Relaxed structures: amorphous SiO2/HfO2 with an oxide layer of 75% Ba and 25% In

Each slab has the added oxide between SiO2 below and HfO2 above. Learned potentials melted, quenched and relaxed it. DFT then relaxed only its middle, for up to 12 steps.

A slab (Ba6Hf24In2O105Si24), relaxed in r2SCAN:
161
Lattice="10.5 0 0 0 10.5 0 0 0 30" pbc="T T F"
O 10.183 8.895 5.384
O 0.717 1.18 5.607
O 10.373 3.712 5.733
O 9.416 6.224 5.655
O 7.665 4.291 6.005
O 4.187 0.811 6.102
O 5.076 3.48 6.147
Si 0.645 10.102 6.079
Si 9.2 7.764 6.15
O 7.568 8.087 6.204
O 2.205 9.547 6.235
O 2.51 2.918 6.284
Si 9.216 4.729 6.309
Si 0.905 2.618 6.41
O 4.89 8.663 6.557
Si 3.995 2.358 6.676
O 5.842 6.102 6.714
Si 6.223 4.49 6.753
Si 3.746 9.859 6.776
Si 6.169 7.696 7.013
O 10.27 10.38 7.412
O 9.73 7.758 7.685
O 9.373 4.705 7.939
O 0.59 2.769 8.03
O 4.166 2.169 8.296
O 6.368 3.982 8.28
Si 9.988 9.17 8.426
O 3.679 10.112 8.396
O 6.127 0.39 8.578
O 6.428 7.874 8.636
Si 10.389 3.931 8.952
O 0.977 9.071 9.046
Si 4.596 0.791 9.059
O 8.571 9.499 9.103
Si 7.366 4.058 9.617
Si 7.352 10.459 9.628
O 2.467 6.733 9.769
O 8.987 3.609 9.882
O 0.916 4.689 9.88
O 7.207 5.629 9.985
Si 6.79 7.162 10.077
Si 1.729 8.164 10.217
O 8.22 1.05 10.443
O 3.466 4.09 10.432
Si 2.318 5.243 10.498
O 4.247 1.29 10.554
O 6.576 3.189 10.713
O 6.364 9.83 10.753
O 8.052 7.779 10.912
O 2.776 9.204 10.877
O 5.469 7.449 11.059
Si 3.591 2.623 11.301
O 0.787 7.692 11.5
Si 5.694 8.885 11.845
O 2.165 2.335 11.886
Si 8.504 0.982 12.065
O 2.085 5.527 12.087
Si 6.379 2.961 12.32
Si 8.274 8.346 12.439
O 8.821 9.899 12.44
O 4.729 2.913 12.476
Si 2.979 9.332 12.495
O 9.673 1.936 12.567
O 7.075 1.517 12.727
O 4.561 9.659 12.661
Si 1.54 6.932 12.8
Ba 9.552 4.764 13.028
O 2.932 7.77 13.043
O 6.731 8.547 13.037
O 6.905 4.176 13.194
O 8.916 7.3 13.391
O 2.075 10.26 13.357
In 1.067 1.611 13.504
Ba 4.57 5.453 13.748
O 0.795 6.62 14.122
O 0.987 3.615 14.382
O 0.265 0.613 15.169
O 2.7 2.095 15.536
Ba 5.715 9.048 15.527
Ba 9.858 8.459 15.571
Si 1.912 3.541 15.717
O 4.744 6.805 15.813
O 3.201 4.553 15.966
In 1.987 0.311 16.36
Ba 8.989 1.896 16.421
Ba 4.892 2.384 16.881
O 7.105 3.672 16.881
O 7.706 9.773 16.894
O 3.927 10.14 16.872
O 0.93 3.579 17.007
O 0.921 9.319 17.232
Hf 4.007 5.976 17.402
O 9.284 5.74 18.385
Hf 7.559 4.558 18.533
O 5.637 5.485 18.455
O 2.223 5.607 18.457
O 3.964 7.641 18.524
O 9.393 0.61 18.601
O 5.806 0.665 18.575
O 2.22 0.752 18.566
O 9.257 3.287 18.643
Hf 0.444 4.579 18.73
O 7.481 7.638 18.849
Hf 7.518 9.715 18.883
Hf 3.995 9.751 18.905
O 0.479 7.655 19.15
Hf 0.53 9.681 19.134
O 4.075 2.862 19.491
O 5.67 8.985 19.826
O 7.139 3.179 19.92
O 2.384 9.01 19.938
O 0.796 3.107 20.04
Hf 5.774 6.972 20.018
Hf 9.199 7.082 20.011
O 9.176 9.066 19.963
Hf 9.325 1.892 20.109
Hf 2.241 6.985 20.052
Hf 5.731 1.847 20.203
Hf 2.406 1.932 20.155
O 7.564 0.675 20.597
O 0.506 5.751 20.608
O 7.484 5.866 20.597
O 4.004 0.559 20.652
O 0.522 0.655 20.667
O 4.018 6.085 20.67
O 2.269 1.827 22.274
O 5.769 1.824 22.275
O 9.275 1.829 22.276
O 2.268 7.076 22.273
O 5.772 7.073 22.271
O 9.28 7.079 22.274
O 2.266 4.549 22.471
O 5.768 4.546 22.468
O 9.269 4.549 22.468
O 2.27 9.799 22.474
O 5.769 9.796 22.468
O 9.271 9.799 22.473
Hf 0.52 0.414 22.761
Hf 4.019 0.413 22.759
Hf 7.519 0.411 22.76
Hf 0.518 5.666 22.757
Hf 4.016 5.661 22.753
Hf 7.518 5.661 22.755
Hf 2.265 3.076 23.86
Hf 5.766 3.075 23.859
Hf 9.269 3.078 23.86
Hf 2.27 8.325 23.86
Hf 5.769 8.323 23.857
Hf 9.272 8.327 23.862
O 0.519 1.784 24.233
O 4.017 1.78 24.233
O 7.515 1.78 24.231
O 0.519 7.032 24.233
O 4.02 7.028 24.226
O 7.52 7.03 24.226
O 0.515 4.227 24.286
O 4.017 4.221 24.281
O 7.517 4.222 24.282
O 0.521 9.475 24.29
O 4.021 9.47 24.285
O 7.517 9.471 24.285

A slab (Ba6Hf24In2O105Si24), relaxed in r2SCAN:
161
Lattice="10.5 0 0 0 10.5 0 0 0 30" pbc="T T F"
O 1.71 0.561 5.436
O 2.025 3.406 5.564
O 2.77 6.049 5.826
O 9.518 6.581 5.816
O 8.828 3.955 5.875
O 4.935 7.755 5.939
O 2.35 8.626 5.944
O 10.242 9.147 5.91
Si 1.447 2 6.157
O 10.325 1.927 6.28
Si 1.227 9.735 6.28
O 7.623 1.511 6.385
Si 3.375 7.465 6.395
Si 2.111 4.739 6.54
O 7.717 8.217 6.491
Si 9.323 7.994 6.598
Si 8.882 2.516 6.652
Si 9.522 5.212 6.659
Si 6.15 8.318 6.911
O 0.576 4.932 7.038
O 5.924 9.937 7.003
Si 6.875 0.625 7.551
O 2.175 1.933 7.615
O 3.033 4.495 7.836
O 1.116 10.161 7.869
O 8.635 5.38 8.026
O 3.365 7.484 8.02
O 9.944 7.774 8.105
O 8.842 2.826 8.25
O 5.944 7.46 8.291
O 8.086 10.448 8.396
O 5.98 1.523 8.543
Si 1.67 0.915 8.767
Si 8.258 4.146 9.002
Si 4.543 7.228 9.109
O 6.67 3.954 9.225
Si 3.469 4.433 9.372
O 2.904 0.202 9.547
Si 5.841 2.664 9.666
O 4.31 3.103 9.745
O 4.345 5.752 9.732
Si 9.673 7.819 9.68
O 0.828 1.856 9.806
O 8.046 8.086 9.853
Si 8.335 9.717 9.859
O 4.282 8.376 10.194
O 9.953 9.413 10.16
O 2.169 4.211 10.275
O 10.385 6.569 10.409
O 8.66 4.626 10.494
Si 3.623 9.783 10.658
Si 1.367 2.951 10.954
O 4.909 0.13 11.12
O 6.357 2.2 11.14
O 7.621 10.456 11.083
Si 9.912 5.265 11.306
O 0.179 3.871 11.587
Si 6.295 0.651 11.73
O 2.558 9.514 11.835
O 2.025 2.129 12.121
O 9.675 5.875 12.782
O 0.996 7.933 13.133
O 3.738 7.624 13.185
Si 2.5 8.664 13.241
Ba 0.196 0.567 13.329
O 6.198 0.634 13.294
Ba 4.206 2.814 13.275
O 4.881 5.137 13.405
O 6.446 7.152 13.671
Si 4.875 6.645 13.904
Si 10.345 6.989 13.857
O 9.037 7.94 14.141
Ba 7.719 4.206 14.307
O 2.388 9.721 14.458
O 8.579 1.313 14.591
Si 7.533 7.649 14.813
O 0.477 6.273 15.115
Hf 6.808 0.516 15.306
O 6.196 2.518 15.321
O 0.831 2.058 15.435
O 6.958 9.018 15.374
O 4.458 6.832 15.477
O 3.475 3.023 15.682
O 7.7 6.409 15.851
In 2.613 1.105 16.136
O 4.837 0.539 16.471
In 9.517 1.804 16.456
O 8.947 3.876 16.704
Ba 1.344 4.382 16.661
Ba 1.891 8.053 16.688
Hf 5.093 2.879 16.919
O 7.883 0.484 17.028
O 5.798 4.741 17.156
O 1.277 10.428 17.16
Hf 4.949 6.704 17.373
Hf 7.949 5.347 17.733
O 4.445 8.591 17.916
O 3.535 2.051 18.092
O 3.224 6.006 18.119
O 6.689 6.936 18.382
Hf 4.688 0.029 18.536
O 9.876 1.387 18.506
O 6.154 1.822 18.492
O 9.62 6.18 18.508
Hf 8.047 0.396 19.041
O 1.04 8.436 19.039
Hf 0.831 10.425 19.104
O 2.885 0.062 19.376
O 1.938 3.891 19.448
O 7.469 4.243 19.358
O 6.385 9.676 19.5
O 9.326 9.472 19.622
Hf 3.012 5.486 20.046
Hf 10.071 7.482 19.989
Hf 2.966 2.198 20.074
Ba 9.954 3.616 20.054
Hf 6.225 2.938 20.229
O 4.413 3.933 20.196
Hf 6.383 7.761 20.189
O 1.147 1.392 20.621
O 4.771 1.362 20.634
O 7.921 1.635 20.598
O 4.713 6.689 20.578
O 1.154 6.295 20.658
O 8.126 6.931 20.679
O 2.903 2.677 22.306
O 6.403 2.684 22.311
O 9.896 2.681 22.3
O 2.911 7.925 22.301
O 6.418 7.932 22.305
O 9.902 7.927 22.296
O 2.91 0.15 22.493
O 6.408 0.154 22.5
O 9.904 0.153 22.49
O 2.908 5.398 22.502
O 6.407 5.404 22.508
O 9.906 5.398 22.497
Hf 1.155 1.265 22.779
Hf 4.658 1.268 22.791
Hf 8.156 1.272 22.785
Hf 1.157 6.511 22.783
Hf 4.658 6.516 22.79
Hf 8.16 6.52 22.787
Hf 2.903 3.927 23.893
Hf 6.405 3.934 23.897
Hf 9.903 3.928 23.889
Hf 2.909 9.179 23.884
Hf 6.413 9.182 23.89
Hf 9.908 9.181 23.88
O 1.157 7.884 24.249
O 1.148 2.631 24.254
O 4.651 2.634 24.267
O 8.156 2.639 24.263
O 1.155 5.075 24.317
O 4.652 5.077 24.322
O 8.157 5.082 24.318
O 4.663 7.884 24.26
O 8.167 7.888 24.262
O 1.159 10.325 24.304
O 4.658 10.325 24.314
O 8.161 10.332 24.311

A slab (Ba6Hf24In2O105Si24), relaxed in r2SCAN:
161
Lattice="10.5 0 0 0 10.5 0 0 0 30" pbc="T T F"
O 8.546 9.016 5.327
O 9.991 1.163 5.524
O 8.214 6.169 5.556
O 1.482 3.083 5.952
O 9.409 3.753 5.969
Si 7.879 7.685 6.09
Si 9.007 10.452 6.078
O 6.736 4.058 6.152
O 2.165 5.665 6.236
O 6.249 7.796 6.245
O 7.59 0.715 6.295
Si 10.462 2.546 6.313
Si 8.198 4.75 6.399
O 3.49 7.952 6.539
O 4.088 3.887 6.573
Si 2.477 4.132 6.72
O 5.176 10.099 6.761
Si 4.969 8.501 6.983
Si 2.273 7.023 7.134
Si 5.566 3.624 7.201
O 0.841 7.789 7.183
Si 6.334 0.602 7.313
O 9.816 9.944 7.403
O 5.664 2.043 7.514
O 8.616 7.689 7.528
O 10.492 2.224 7.895
Si 10.016 8.405 7.904
O 8.33 4.993 8.016
O 2.137 4.033 8.305
O 5.89 4.426 8.6
O 4.992 8.235 8.572
O 6.987 0.029 8.678
O 2.608 6.528 8.659
Si 7.31 4.896 9.28
Si 10.38 1.635 9.376
Si 2.346 5.153 9.445
O 2.51 8.983 9.373
O 10.388 8.421 9.486
O 0.782 0.344 9.613
O 8.838 1.433 9.783
Si 4.039 8.682 9.824
O 7.028 6.345 9.998
Si 7.496 0.623 10.1
Si 1.102 9.347 10.088
O 0.471 2.669 10.43
O 8.032 4.03 10.436
O 3.603 4.936 10.431
O 4.526 10.088 10.45
O 1.071 5.176 10.454
O 6.264 1.516 10.669
O 4.067 7.517 10.941
O 7.882 10.091 11.304
Si 0.761 3.886 11.392
Si 5.065 0.736 11.456
Si 4.003 6.015 11.569
Si 6.819 6.529 11.603
O 1.212 9.208 11.682
O 3.98 1.817 11.915
Si 8.364 4.261 12.031
O 5.519 5.632 12.031
O 6.573 8.022 12.085
O 9.98 4.158 12.334
O 1.957 3.488 12.395
O 8.047 5.831 12.389
Si 7.037 9.482 12.611
O 5.714 10.453 12.725
O 7.602 3.237 12.938
O 3.094 6.057 12.888
O 1.736 0.981 12.975
Si 2.816 2.203 12.997
Si 1.544 9.841 13.163
Ba 9.157 1.284 13.659
O 2.956 9.316 13.762
O 7.812 9.509 13.979
In 3.817 7.547 14.142
O 0.34 9.692 14.186
O 3.392 2.703 14.395
Ba 5.851 3.999 14.604
Ba 1.49 4.673 14.971
O 5.558 6.77 14.97
O 0.069 2.489 15.345
O 7.701 2.498 15.924
O 2.936 6.746 15.9
Ba 8.069 8.325 16.315
Ba 1.353 0.016 16.365
Hf 9.39 2.964 16.806
Hf 4.672 6.721 16.836
O 10.326 4.722 17.04
O 5.495 4.923 17.213
O 5.521 8.502 17.206
O 10.359 8.703 17.441
Ba 5.951 1.53 17.805
O 10.187 1.46 17.837
O 7.496 3.485 18.814
O 7.249 9.977 18.834
O 2.04 3.219 18.946
In 0.751 5.01 18.912
O 4.579 6.742 18.922
O 1.942 6.809 18.913
O 7.092 6.843 19.013
Hf 5.909 4.902 19.23
Hf 0.502 8.274 19.205
Hf 5.679 8.626 19.249
O 1.504 10.251 19.177
O 4.44 10.337 19.183
O 4.843 3.129 19.406
Hf 0.67 1.726 19.527
O 9.935 6.463 19.609
O 10.132 3.524 19.902
O 9.466 8.748 20.435
Hf 3.221 6.729 20.543
O 9.575 1.233 20.619
Hf 8.326 3.093 20.576
Hf 3.279 3.448 20.572
Hf 8.306 6.924 20.56
Hf 3.041 10.072 20.552
Hf 8.164 10.285 20.58
O 4.503 5.128 20.807
O 4.315 8.439 20.808
O 2.237 1.538 21.011
O 1.936 5.02 21.009
O 7.369 4.988 20.981
O 1.808 8.43 21.03
O 7.058 1.51 21.056
O 6.989 8.552 21.067
O 3.059 3.253 22.707
O 8.309 3.254 22.714
O 3.061 6.751 22.706
O 8.312 6.75 22.713
O 3.06 10.249 22.705
O 8.312 10.251 22.714
O 0.531 3.256 22.902
O 5.783 3.257 22.905
O 0.533 6.755 22.904
O 5.785 6.757 22.907
O 0.532 10.256 22.905
O 5.784 10.258 22.905
Hf 1.647 1.507 23.19
Hf 6.899 1.507 23.197
Hf 1.647 5.006 23.19
Hf 6.899 5.006 23.199
Hf 1.649 8.505 23.191
Hf 6.9 8.507 23.198
Hf 4.312 3.255 24.291
Hf 9.564 3.255 24.296
Hf 4.312 6.756 24.292
Hf 9.564 6.755 24.296
Hf 4.311 10.255 24.291
Hf 9.564 10.255 24.297
O 0.21 1.507 24.718
O 3.017 1.504 24.661
O 5.458 1.506 24.718
O 8.268 1.507 24.67
O 0.212 5.005 24.717
O 3.019 5.007 24.662
O 5.458 5.005 24.719
O 8.269 5.007 24.672
O 0.21 8.507 24.717
O 3.018 8.503 24.663
O 5.458 8.508 24.718
O 8.27 8.503 24.671

A slab (Ba6Hf24In2O105Si24), relaxed in r2SCAN:
161
Lattice="10.5 0 0 0 10.5 0 0 0 30" pbc="T T F"
O 1.194 2.421 5.366
O 9.444 0.815 5.725
O 1.853 4.984 5.748
O 3.773 2.955 5.791
O 1.628 7.661 5.843
O 5.391 8.342 6
O 7.312 9.922 6.024
O 5.031 0.62 6.14
Si 2.246 3.444 6.083
O 3.962 6.274 6.07
O 1.341 10.381 6.144
Si 0.433 1.247 6.188
O 9.752 8.802 6.314
Si 2.404 6.354 6.439
O 6.418 5.698 6.571
Si 0.856 8.887 6.582
Si 5.823 9.786 6.613
Si 8.786 10.09 6.577
Si 4.861 2.137 6.698
O 6.269 3.005 6.71
Si 5.295 6.881 6.713
Si 6.443 4.4 7.563
O 0.125 1.775 7.691
O 2.088 3.343 7.682
O 2.34 6.485 8.068
O 4.353 1.982 8.249
O 1.108 8.76 8.18
O 5.719 9.681 8.242
O 8.699 10.322 8.193
O 5.27 7.155 8.315
O 5.158 4.375 8.558
O 7.704 4.504 8.594
Si 0.986 2.712 8.671
Si 1.553 7.498 9.081
Si 5.941 8.342 9.171
O 0.121 3.906 9.318
Si 4.493 3.144 9.386
O 7.535 8.366 9.473
O 0.304 6.638 9.611
Si 8.263 9.827 9.677
O 1.578 1.723 9.792
O 3.231 3.839 10.123
O 7.194 0.446 10.195
Si 7.769 4.535 10.239
Si 0.117 5.196 10.273
O 2.419 8.048 10.293
O 5.359 2.414 10.563
O 5.202 8.382 10.6
O 7.868 2.958 10.701
O 9.128 5.178 10.823
O 9.389 9.638 10.813
Si 6.789 1.775 10.992
O 6.696 5.346 11.124
Si 1.72 1.288 11.334
O 2.692 10.492 11.405
O 1.179 4.901 11.452
Si 2.589 4.082 11.601
Si 2.342 8.911 11.65
O 0.291 0.939 11.993
O 2.243 2.578 12.172
Si 5.098 8.307 12.211
O 0.886 8.876 12.337
Si 10.097 9.939 12.282
O 6.884 1.462 12.584
O 3.485 8.252 12.6
O 3.469 4.844 12.652
Si 6.868 5.736 12.785
O 5.484 9.76 12.796
O 5.878 7.073 12.869
Ba 9.241 3.301 13.168
O 8.323 5.96 13.393
O 6.366 4.38 13.54
Si 5.867 0.62 13.593
O 9.341 10.034 13.64
O 4.669 1.649 13.952
In 4.488 3.718 13.972
O 6.51 0.167 14.986
Ba 3.277 9.182 15.367
O 9.142 3.007 15.458
O 4.268 4.506 15.824
Ba 9.286 6.015 15.958
Ba 10.027 0.632 16.057
O 5.357 7.685 16.175
Ba 6.707 2.594 16.288
O 2.168 0.663 16.52
In 6.715 9.258 16.489
O 1.787 7.825 16.628
Hf 5.184 5.849 17.028
O 7.179 5.05 17.05
O 8.119 7.936 17.216
O 7.769 0.42 17.378
Ba 2.429 4.01 17.906
O 3.569 6.322 18.264
Hf 2.107 0.584 18.433
O 5.141 4.053 18.407
O 0.703 2.113 18.467
Hf 2.004 7.718 18.519
O 0.726 6.081 18.552
O 0.669 9.532 18.584
O 6.024 9.418 18.692
O 3.313 9.453 18.757
O 6.001 6.33 18.884
O 3.587 1.758 19.105
O 6.871 2.477 19.075
Hf 7.263 4.541 19.068
Hf 7.38 7.802 19.08
Hf 7.368 0.549 19.33
O 9.185 3.964 19.502
O 8.41 6.265 19.767
O 8.402 9.233 19.946
Hf 4.91 2.789 20.127
Hf 10.396 2.523 20.227
O 9.059 1.029 20.26
Hf 10.286 5.824 20.253
Hf 4.52 5.975 20.317
Hf 4.672 9.283 20.301
Hf 10.277 9.678 20.359
O 3.568 4.27 20.474
O 3.441 7.656 20.517
O 5.795 0.688 20.707
O 0.595 7.767 20.674
O 1.085 0.739 20.766
O 0.885 4.236 20.822
O 6.199 4.453 20.814
O 6.057 7.872 20.815
O 4.913 2.541 22.441
O 10.163 2.542 22.439
O 4.912 6.043 22.439
O 10.162 6.044 22.438
O 4.912 9.541 22.438
O 10.162 9.544 22.438
O 2.191 2.535 22.635
O 7.441 2.536 22.636
O 2.191 6.033 22.635
O 7.441 6.034 22.637
O 2.191 9.535 22.635
O 7.441 9.535 22.634
Hf 1.077 0.785 22.924
Hf 6.327 0.784 22.923
Hf 1.078 4.285 22.923
Hf 6.328 4.286 22.924
Hf 1.078 7.785 22.921
Hf 6.328 7.785 22.923
Hf 3.663 2.534 24.025
Hf 8.915 2.535 24.025
Hf 3.663 6.034 24.024
Hf 8.914 6.035 24.023
Hf 3.664 9.533 24.023
Hf 8.914 9.535 24.024
O 2.519 0.784 24.449
O 4.959 0.786 24.395
O 7.769 0.785 24.448
O 10.209 0.79 24.397
O 2.518 4.284 24.45
O 4.958 4.289 24.396
O 10.209 4.29 24.393
O 2.518 7.783 24.447
O 4.959 7.789 24.396
O 7.769 7.785 24.449
O 10.209 7.79 24.394
O 7.769 4.285 24.452

A slab (Ba6Hf24In2O105Si24), relaxed in r2SCAN:
161
Lattice="10.5 0 0 0 10.5 0 0 0 30" pbc="T T F"
O 4.05 3.231 5.483
O 6.595 4.036 5.556
O 1.349 4.02 5.735
O 7.47 6.649 5.746
O 6.12 1.372 5.893
O 5.039 7.69 5.901
O 3.249 5.728 5.966
Si 5.555 2.891 6.068
O 6.96 9.418 6.103
Si 2.902 4.169 6.215
O 9.084 4.483 6.154
Si 7.578 5.099 6.32
Si 6.583 7.89 6.382
O 8.576 0.774 6.574
Si 0.034 3.964 6.72
Si 3.808 7.034 6.73
Si 7.029 0.372 6.829
O 2.605 8.134 6.84
O 0.008 2.388 7.108
O 0.534 10.145 7.072
Si 9.966 0.881 7.384
O 5.448 2.96 7.674
Si 1.488 8.949 7.725
O 2.979 3.756 7.807
O 0.316 5.029 7.911
O 6.995 5.216 7.855
O 6.71 7.757 8.007
O 4.504 6.445 8.104
O 0.514 7.755 8.281
O 6.599 0.377 8.453
Si 4.164 3.02 8.631
Si 6.077 6.374 8.574
O 2.411 9.719 8.811
O 9.461 0.794 8.914
Si 0.559 6.25 8.922
O 3.743 1.508 9.039
Si 3.132 0.248 9.846
Ba 6.921 2.239 9.886
O 9.756 6.058 9.886
O 1.861 6.219 9.923
O 4.682 3.687 9.979
O 6.344 6.213 10.129
Si 9.472 0.45 10.505
O 10.348 9.646 10.735
O 4.35 10.234 10.826
O 1.971 0.599 10.929
O 8.038 0.042 11.185
O 9.845 1.819 11.264
Si 1.812 6.93 11.402
O 1.932 8.524 11.389
Si 9.641 5.745 11.467
Si 6.796 6.799 11.544
O 6.623 8.385 11.646
Si 1.127 9.908 11.714
O 9.448 4.206 11.873
O 8.313 6.493 11.973
O 0.486 6.354 12.141
Ba 3.677 3.864 12.245
O 3.174 6.589 12.242
Si 7.316 9.662 12.356
Si 4.513 10.493 12.446
Si 10.239 2.873 12.496
O 5.794 6.009 12.532
O 1.304 3.155 12.655
O 6.104 0.128 12.798
O 3.901 1.34 13.023
O 0.748 10.283 13.184
O 3.994 9.143 13.259
Si 3.295 7.675 13.511
O 8.133 9.244 13.704
O 9.618 2.491 13.932
Si 5.697 6.139 14.148
O 1.872 7.756 14.133
O 5.397 4.597 14.522
Ba 1.927 1.366 14.6
O 4.362 6.984 14.556
O 6.925 7.077 14.563
Si 7.993 8.207 15.049
O 9.423 7.566 15.339
Ba 9.226 0.647 15.812
Ba 9.761 4.467 15.808
In 0.895 7.703 15.913
In 6.227 3.798 16.166
O 7.404 9.121 16.257
Ba 4.568 9.131 16.36
O 7.379 2.19 16.508
O 1.362 5.758 16.531
O 1.933 9.357 16.542
O 7.316 5.471 16.598
O 0.936 2.561 16.726
O 5.565 3.609 18.103
O 5.892 0.35 18.242
O 5.917 7.567 18.213
O 3.205 0.509 18.268
O 3.256 7.527 18.29
O 0.674 7.629 18.299
O 0.607 0.386 18.358
O 8.433 0.436 18.372
Hf 1.821 2.11 18.406
O 2.83 3.985 18.401
Hf 1.98 5.88 18.417
O 8.455 7.485 18.413
O 8.307 3.931 18.456
Hf 7.189 5.869 18.524
Hf 7.077 2.1 18.609
Hf 7.175 9.205 18.636
Hf 1.837 9.3 18.652
O 0.349 5.501 19.577
O 0.356 2.421 19.769
Hf 4.374 3.894 19.812
Hf 4.528 0.465 19.872
Hf 9.778 0.467 19.89
O 5.626 5.619 19.852
Hf 4.566 7.439 19.863
Hf 9.822 7.472 19.866
Hf 9.577 3.962 19.965
O 5.654 2.186 20.108
O 5.698 9.193 20.112
O 0.405 9.218 20.201
O 8.368 2.149 20.344
O 3.12 2.179 20.307
O 3.138 5.768 20.301
O 8.402 5.763 20.347
O 3.155 9.241 20.296
O 8.402 9.221 20.308
O 4.285 0.465 22
O 9.534 0.466 21.993
O 4.283 3.962 22
O 9.532 3.963 21.995
O 4.28 7.46 21.994
O 9.53 7.461 21.988
O 1.756 0.465 22.194
O 7.002 0.461 22.19
O 1.753 3.962 22.194
O 7.002 3.96 22.193
O 1.749 7.463 22.183
O 7 7.462 22.183
Hf 2.869 2.214 22.484
Hf 8.118 2.211 22.477
Hf 2.866 5.714 22.478
Hf 8.116 5.712 22.472
Hf 2.866 9.211 22.475
Hf 8.116 9.211 22.47
Hf 0.28 0.461 23.581
Hf 5.531 0.459 23.584
Hf 0.278 3.962 23.583
Hf 5.53 3.961 23.585
Hf 0.278 7.462 23.575
Hf 5.53 7.459 23.578
O 9.482 9.213 23.945
O 1.423 2.213 24.008
O 4.232 2.215 23.964
O 6.675 2.209 24.004
O 9.481 2.214 23.955
O 1.422 5.715 24.002
O 4.231 5.715 23.955
O 6.674 5.713 24
O 9.479 5.717 23.951
O 1.424 9.209 24
O 4.233 9.21 23.95
O 6.676 9.207 24

A slab (Ba6Hf24In2O105Si24), relaxed in r2SCAN:
161
Lattice="10.5 0 0 0 10.5 0 0 0 29" pbc="T T F"
O 5.556 5.339 5.176
O 2.915 6.08 5.202
O 3.831 10.454 5.215
O 4.749 7.971 5.296
O 6.627 9.704 5.319
O 1.243 9.675 5.45
O 7.293 3.114 5.728
Si 4.431 6.442 5.681
O 9.223 9.119 5.718
O 1.045 4.351 5.836
O 0.517 7.113 5.835
Si 5.069 9.499 5.755
Si 2.395 0.167 6.013
O 1.891 1.73 6.068
O 9.864 2.401 6.139
Si 1.555 5.878 6.092
Si 6.113 4.17 6.174
Si 0.204 8.68 6.226
Si 7.862 9.688 6.396
Si 0.844 2.901 6.572
O 4.822 3.277 6.646
Si 8.362 2.306 6.705
O 8.015 0.734 6.884
O 4.457 6.346 7.295
O 5.171 9.845 7.354
O 6.718 4.893 7.513
O 2.683 10.059 7.5
O 7.599 8.615 7.611
O 1.917 5.953 7.673
O 0.293 8.938 7.833
Si 4.509 2.993 8.226
O 8.348 3.036 8.176
O 0.941 3.118 8.186
Si 4.021 10.445 8.335
O 3.85 1.557 8.425
Si 3.371 5.82 8.358
Si 7.117 3.914 8.756
O 3.652 4.265 8.775
O 0.364 0.751 9.132
O 5.861 2.996 9.158
Si 7.507 8.924 9.227
Si 10.472 9.694 9.207
Si 0.958 2.199 9.574
O 8.91 9.628 9.619
O 3.407 6.671 9.724
O 6.389 10.02 9.706
O 3.601 9.954 9.826
O 7.689 4.863 9.929
O 7.371 7.497 10.025
O 2.417 1.892 10.31
O 9.816 6.639 10.398
O 0.727 8.921 10.394
Si 8.243 6.239 10.593
O 0.209 2.884 10.815
Si 3.192 0.588 10.953
Si 6.173 0.204 11.222
Si 3.167 6.474 11.32
Si 0.239 7.661 11.301
O 4.72 1.025 11.4
O 7.256 1.247 11.668
O 3.223 4.93 11.762
O 1.674 7.019 11.757
O 4.288 7.316 12.122
O 6.107 9.341 12.113
O 2.333 0.13 12.215
In 1.596 3.7 12.207
O 8.054 5.932 12.195
O 9.952 8.186 12.611
Ba 9.454 1.094 12.821
O 10.467 4.809 12.778
Ba 5.449 3.392 12.886
Si 5.099 8.443 13.006
Si 8.944 4.888 13.208
O 2.856 2.652 13.447
O 8.196 3.506 13.51
O 4.015 9.322 13.765
In 8.286 7.945 13.914
O 6.149 7.619 13.965
Hf 3.015 0.699 14.102
Ba 1.681 7.958 14.44
O 8.769 5.843 14.574
O 8.257 9.941 14.559
O 1.08 0.925 14.784
O 4.791 1.355 14.923
O 5.502 4.956 15.104
O 0.841 5.74 15.368
O 9.703 7.869 15.688
Si 9.904 6.231 15.866
Hf 5.593 6.748 15.897
O 2.842 10.086 16.022
Ba 7.61 3.678 16.144
O 3.76 7.367 16.218
Ba 2.878 4.371 16.316
O 7.13 7.914 16.499
Hf 8.245 9.546 16.503
Hf 1.276 0.92 16.787
Hf 4.749 0.989 16.858
O 3.001 1.931 17.136
O 9.253 5.493 17.124
O 9.944 10.434 17.234
O 6.814 0.242 17.283
O 0.381 2.668 17.43
O 5.611 2.68 17.602
O 1.337 7.362 17.614
Hf 2.924 8.678 17.636
O 5.754 5.964 17.759
O 4.634 9.756 18.072
O 1.639 10.084 18.38
O 8.223 3.22 18.847
O 2.999 5.17 18.819
O 8.316 9.184 18.844
Hf 10.152 2.977 19.174
Hf 6.362 9.726 19.192
Hf 10.296 9.77 19.176
Hf 4.637 6.212 19.326
Hf 1.509 6.429 19.337
Ba 8.231 6.501 19.251
Hf 6.375 2.844 19.403
O 3.169 7.672 19.428
O 5.801 1.016 19.935
O 10.348 1.119 19.931
O 0.215 4.763 19.854
O 5.788 7.936 19.889
O 5.592 4.547 20.007
O 0.125 7.937 19.96
O 1.652 2.801 21.592
O 6.902 2.801 21.59
O 1.653 6.301 21.594
O 6.903 6.303 21.592
O 1.656 9.796 21.597
O 6.904 9.799 21.593
O 4.376 2.809 21.786
O 9.625 2.8 21.784
O 4.374 6.312 21.788
O 9.626 6.304 21.788
O 4.376 9.806 21.787
O 9.627 9.8 21.787
Hf 0.241 1.052 22.075
Hf 5.491 1.057 22.073
Hf 0.241 4.552 22.075
Hf 5.49 4.56 22.074
Hf 0.245 8.053 22.079
Hf 5.493 8.058 22.076
Hf 2.905 2.807 23.176
Hf 8.153 2.8 23.174
Hf 2.905 6.308 23.18
Hf 8.156 6.302 23.177
Hf 2.908 9.805 23.181
Hf 8.157 9.8 23.177
O 1.61 1.057 23.549
O 6.858 1.055 23.548
O 1.609 4.557 23.55
O 6.859 4.556 23.548
O 4.051 1.059 23.599
O 9.301 1.051 23.599
O 9.301 4.549 23.598
O 4.052 4.559 23.6
O 1.614 8.052 23.555
O 4.057 8.059 23.607
O 6.864 8.053 23.55
O 9.306 8.053 23.605
